Relaxed surfaces of ErHgIn2 (P4/mmm)

Miller indices refer to the conventional cell with roughly a = 4.5 Å, c = 4.6 Å. A slab's termination, or an adsorbate's site, needn't be the most stable one. Unless it was free, the lattice is the bulk crystal's, which may come from another functional.

A (111) slab (6 Er, 6 Hg and 12 In atoms), relaxed in r2SCAN+rVV10:
24
Lattice="6.3751 0 0 3.1673 5.5327 0 0 0 28.3067" pbc="T T F"
In 7.798 2.685 7.39
In 6.204 5.433 7.39
Hg 4.652 2.697 7.587
Er 9.409 5.455 7.766
Er 3.2 1.855 10.203
In 6.389 1.864 10.236
In 4.792 4.618 10.236
Hg 7.872 4.564 10.225
Hg 1.56 0.904 12.833
In 4.741 0.903 12.837
In 3.139 3.666 12.837
Er 6.319 3.664 12.891
Er 9.518 5.518 15.416
Hg 4.735 2.745 15.473
In 7.928 2.746 15.47
In 6.322 5.516 15.47
Er 3.094 1.794 18.103
In 6.28 1.785 18.07
In 4.669 4.564 18.07
Hg 7.965 4.618 18.081
Er 6.427 3.727 20.541
Hg 1.643 0.952 20.72
In 4.872 0.964 20.917
In 3.257 3.749 20.917

A (101) slab (10 Er, 10 Hg and 20 In atoms), relaxed in r2SCAN+rVV10:
40
Lattice="6.3751 0 0 0 9.0444 0 0 0 31.2175" pbc="T T F"
In 1.454 6.783 7.768
Hg 4.688 6.783 7.826
In 6.318 0.057 9.009
In 6.318 4.465 9.009
Er 3.132 4.631 9.33
Er 3.132 8.936 9.33
Hg 1.529 2.261 10.451
In 4.736 2.261 10.611
Hg 1.468 6.783 10.859
In 4.81 6.783 10.931
In 3.156 0.046 12.437
Er 6.346 0.081 12.4
Er 6.346 4.441 12.4
In 3.156 4.476 12.437
In 1.563 2.261 13.994
Hg 4.743 2.261 14.001
In 1.547 6.783 14.002
Hg 4.713 6.783 14.035
Er 3.127 0 15.609
In 6.314 0 15.609
Er 3.127 4.522 15.609
In 6.314 4.522 15.609
Hg 1.541 2.261 17.183
In 4.707 2.261 17.215
Hg 1.511 6.783 17.216
In 4.69 6.783 17.223
In 3.098 4.568 18.78
Er 6.283 4.604 18.818
In 3.098 8.999 18.78
Er 6.283 8.963 18.818
In 1.444 2.261 20.286
Hg 4.786 2.261 20.358
In 1.518 6.783 20.606
Hg 4.725 6.783 20.767
Er 3.122 0.109 21.888
Er 3.122 4.414 21.888
In 6.311 4.579 22.209
In 6.311 8.988 22.209
Hg 1.565 2.261 23.391
In 4.8 2.261 23.45

A (311) slab (8 Er, 8 Hg and 16 In atoms), relaxed in r2SCAN+rVV10:
32
Lattice="6.3751 0 0 -3.1268 10.5779 0 0 0 24.8189" pbc="T T F"
In 3.157 0.075 7.677
In 1.446 5.099 7.766
Er 3.224 10.504 7.82
Hg -1.503 5.247 7.896
In 3.164 7.566 8.594
In 4.721 2.437 8.743
Hg 1.526 2.385 8.81
Er 0.005 7.745 8.915
Er 3.225 4.783 10.434
In -1.564 10.022 10.43
Hg 1.657 10.063 10.388
In 0.057 4.905 10.603
In 3.182 1.837 11.551
Er -0.008 1.958 11.631
Hg -1.61 7.28 11.635
In 1.717 7.34 11.614
In 4.699 4.223 13.205
Hg 1.651 4.283 13.184
Er 0.049 9.605 13.188
In 3.233 9.726 13.268
In -0.017 6.658 14.216
In 1.605 1.541 14.389
Hg 4.759 1.5 14.431
Er 3.19 6.78 14.385
Er 0.035 3.818 15.904
Hg -1.485 9.178 16.009
In 1.695 9.126 16.076
In 3.251 3.997 16.225
Hg 1.543 6.316 16.923
Er 3.191 1.059 16.999
In 0.011 0.91 17.142
In -1.405 6.464 17.052

A (100) slab (3 Er, 3 Hg and 6 In atoms), relaxed in r2SCAN+rVV10 with the first 4 atoms held:
12
Lattice="4.4936 0 0 0 4.5222 0 0 0 26.5855" pbc="T T F"
Er 0 0 12.162
In 2.247 2.261 12.162
In 2.247 0 14.423
Hg 0 2.261 14.423
In 2.247 2.261 7.565
Er 0 0 7.668
Hg 0 2.261 9.832
In 2.247 0 9.871
Er 0 0 16.726
In 2.247 2.261 16.652
Hg 0 2.261 18.9
In 2.247 0 19.04

A (212) slab (14 Er, 14 Hg and 28 In atoms), relaxed in r2SCAN+rVV10:
56
Lattice="6.3751 0 0 -0.0405 19.1793 0 0 0 25.8019" pbc="T T F"
In 0.205 17.913 7.368
Er 3.396 18.008 7.752
In 1.745 15.373 8.222
In 4.892 5.728 8.478
Hg 4.952 15.439 8.474
Hg 1.743 5.721 8.59
In 0.066 3.181 8.877
In 3.312 12.859 8.937
Er 3.253 3.15 9.216
Er 0.118 12.851 9.314
In 1.585 0.506 9.618
Hg 4.867 0.578 9.709
In 4.867 10.191 9.717
Hg 1.727 10.197 9.851
In 0.086 7.649 10.205
Er 3.27 7.496 10.632
In 3.179 17.027 10.712
Er -0.004 17.066 10.682
Hg 4.93 4.831 11.395
Hg 1.661 14.461 11.371
In 1.682 4.782 11.479
In 4.788 14.402 11.489
Er 0.067 2.1 12.021
In 3.249 2.088 12.113
Er 3.16 11.713 12.175
In 6.336 11.69 12.188
In 1.624 9.073 12.901
Hg 4.812 9.073 12.901
Hg 1.604 18.663 12.901
In 4.791 18.663 12.901
Er 0.088 6.434 13.627
In 3.287 6.457 13.614
In -0.001 16.059 13.689
Er 3.181 16.047 13.781
In 4.835 3.745 14.313
In 1.566 13.365 14.323
Hg 1.587 3.685 14.431
Hg 4.694 13.316 14.407
In 0.069 1.12 15.09
Er 3.253 1.081 15.12
Er -0.021 10.651 15.17
In 3.162 10.498 15.597
Hg 1.521 7.95 15.951
In 4.756 7.956 16.085
Hg 4.756 17.569 16.093
In 1.664 17.641 16.184
Er 3.13 5.295 16.488
Er -0.005 14.997 16.586
In 6.311 5.288 16.865
In 3.183 14.966 16.925
Hg 1.505 12.426 17.211
Hg 4.671 2.708 17.328
In 4.732 12.419 17.324
In 1.503 2.774 17.58
Er 6.228 0.138 18.05
In 3.043 0.234 18.434

A (211) slab (14 Er, 14 Hg and 28 In atoms), relaxed in r2SCAN+rVV10:
56
Lattice="6.3751 0 0 0.081 15.6322 0 0 0 28.1895" pbc="T T F"
In 1.542 15.611 7.735
Hg 4.751 0.134 7.826
In 3.1 2.746 8.402
In 3.239 10.566 8.558
Er 6.325 2.591 8.7
Er 6.428 10.418 8.717
In 4.675 5.26 9.228
In 4.799 13.062 9.248
Hg 1.565 13.034 9.321
Hg 1.534 5.195 9.431
In 6.325 7.716 10.156
Er 3.144 7.881 10.306
Er 3.211 0.025 10.453
In 0.031 0.006 10.562
Hg 4.712 2.664 11.307
Hg 4.809 10.449 11.322
In 1.611 2.611 11.36
In 1.617 10.428 11.362
In 3.205 5.238 12.147
Er 6.385 5.192 12.202
In 3.23 13.008 12.175
Er 6.411 13.031 12.281
Hg 1.598 7.831 13.091
In 4.813 7.839 13.076
Hg 1.665 15.618 13.238
In 4.804 15.618 13.244
Er 3.167 2.633 14.095
In 6.355 2.633 14.095
Er 3.208 10.449 14.095
In 6.395 10.449 14.095
In 1.612 5.28 14.945
Hg 4.751 5.281 14.951
In 1.603 13.059 15.114
Hg 4.818 13.067 15.099
Er 6.38 7.867 15.909
In 3.129 0.028 16.042
Er 6.324 0.074 15.987
In 3.186 7.89 16.014
In 4.724 2.655 16.83
In 4.799 10.47 16.827
Hg 1.623 2.602 16.882
Hg 1.606 10.449 16.868
In 6.304 5.261 17.628
Er 3.124 5.241 17.736
Er 3.271 13.018 17.883
In 0.09 13.182 18.034
Hg 4.801 0.071 18.759
In 1.616 7.836 18.942
Hg 4.85 7.864 18.869
In 1.659 0.006 18.962
Er 6.385 2.675 19.489
Er 6.363 10.481 19.472
In 3.177 10.332 19.632
In 3.235 2.521 19.788
Hg 1.584 5.133 20.364
In 4.874 5.287 20.454

A (211) slab (7 Er, 7 Hg and 14 In atoms), relaxed in r2SCAN+rVV10 with the first 12 atoms held:
28
Lattice="6.3751 0 0 0.0405 7.8161 0 0 0 27.2674" pbc="T T F"
In 1.584 2.625 11.328
Hg 4.771 2.625 11.328
In 3.188 5.233 12.251
Er 6.375 5.233 12.251
Hg 1.563 0.025 13.173
In 4.751 0.025 13.173
Er 3.167 2.633 14.095
In 6.355 2.633 14.095
In 1.584 5.241 15.017
Hg 4.771 5.241 15.017
In 3.147 0.033 15.939
Er 6.335 0.033 15.939
In 1.493 7.811 7.681
Hg 4.731 0.137 7.787
In 3.098 2.769 8.44
Er 6.321 2.595 8.668
In 4.712 5.244 9.238
Hg 1.466 5.24 9.299
Er 3.19 0.023 10.405
In 0.016 0.004 10.507
In 4.762 2.661 16.814
Hg 1.613 2.612 16.871
Er 3.207 5.199 17.808
In 0.03 5.362 18.012
Hg 4.766 0.065 18.694
In 1.639 0.018 18.862
Er 6.35 2.657 19.452
In 3.163 2.497 19.662

A (113) slab (8 Er, 8 Hg and 16 In atoms), relaxed in r2SCAN+rVV10:
32
Lattice="6.3954 0 0 3.1977 10.5933 0 0 0 24.7749" pbc="T T F"
Hg 6.395 4.754 7.684
Er 3.198 4.538 7.785
In 4.656 9.978 7.815
In 8.135 9.978 7.815
Hg 3.198 1.699 8.554
In 4.787 7.132 8.672
In 8.003 7.132 8.672
Er 6.395 2.017 8.915
Er 6.395 9.459 10.375
In 1.631 4.26 10.453
In 4.765 4.26 10.453
Hg 3.198 9.662 10.557
Hg 6.395 6.594 11.467
In 1.659 1.429 11.617
In 4.736 1.429 11.617
Er 3.198 6.792 11.612
Er 6.395 3.728 13.163
In 4.857 9.092 13.158
In 7.934 9.092 13.158
Hg 3.198 3.926 13.308
Hg 6.395 0.858 14.218
In 4.828 6.26 14.322
In 7.962 6.26 14.322
Er 3.198 1.061 14.4
Er 3.198 8.504 15.86
In 1.59 3.388 16.103
In 4.806 3.388 16.103
Hg 6.395 8.821 16.221
In 1.459 0.542 16.96
In 4.937 0.542 16.96
Er 6.395 5.982 16.99
Hg 3.198 5.766 17.091
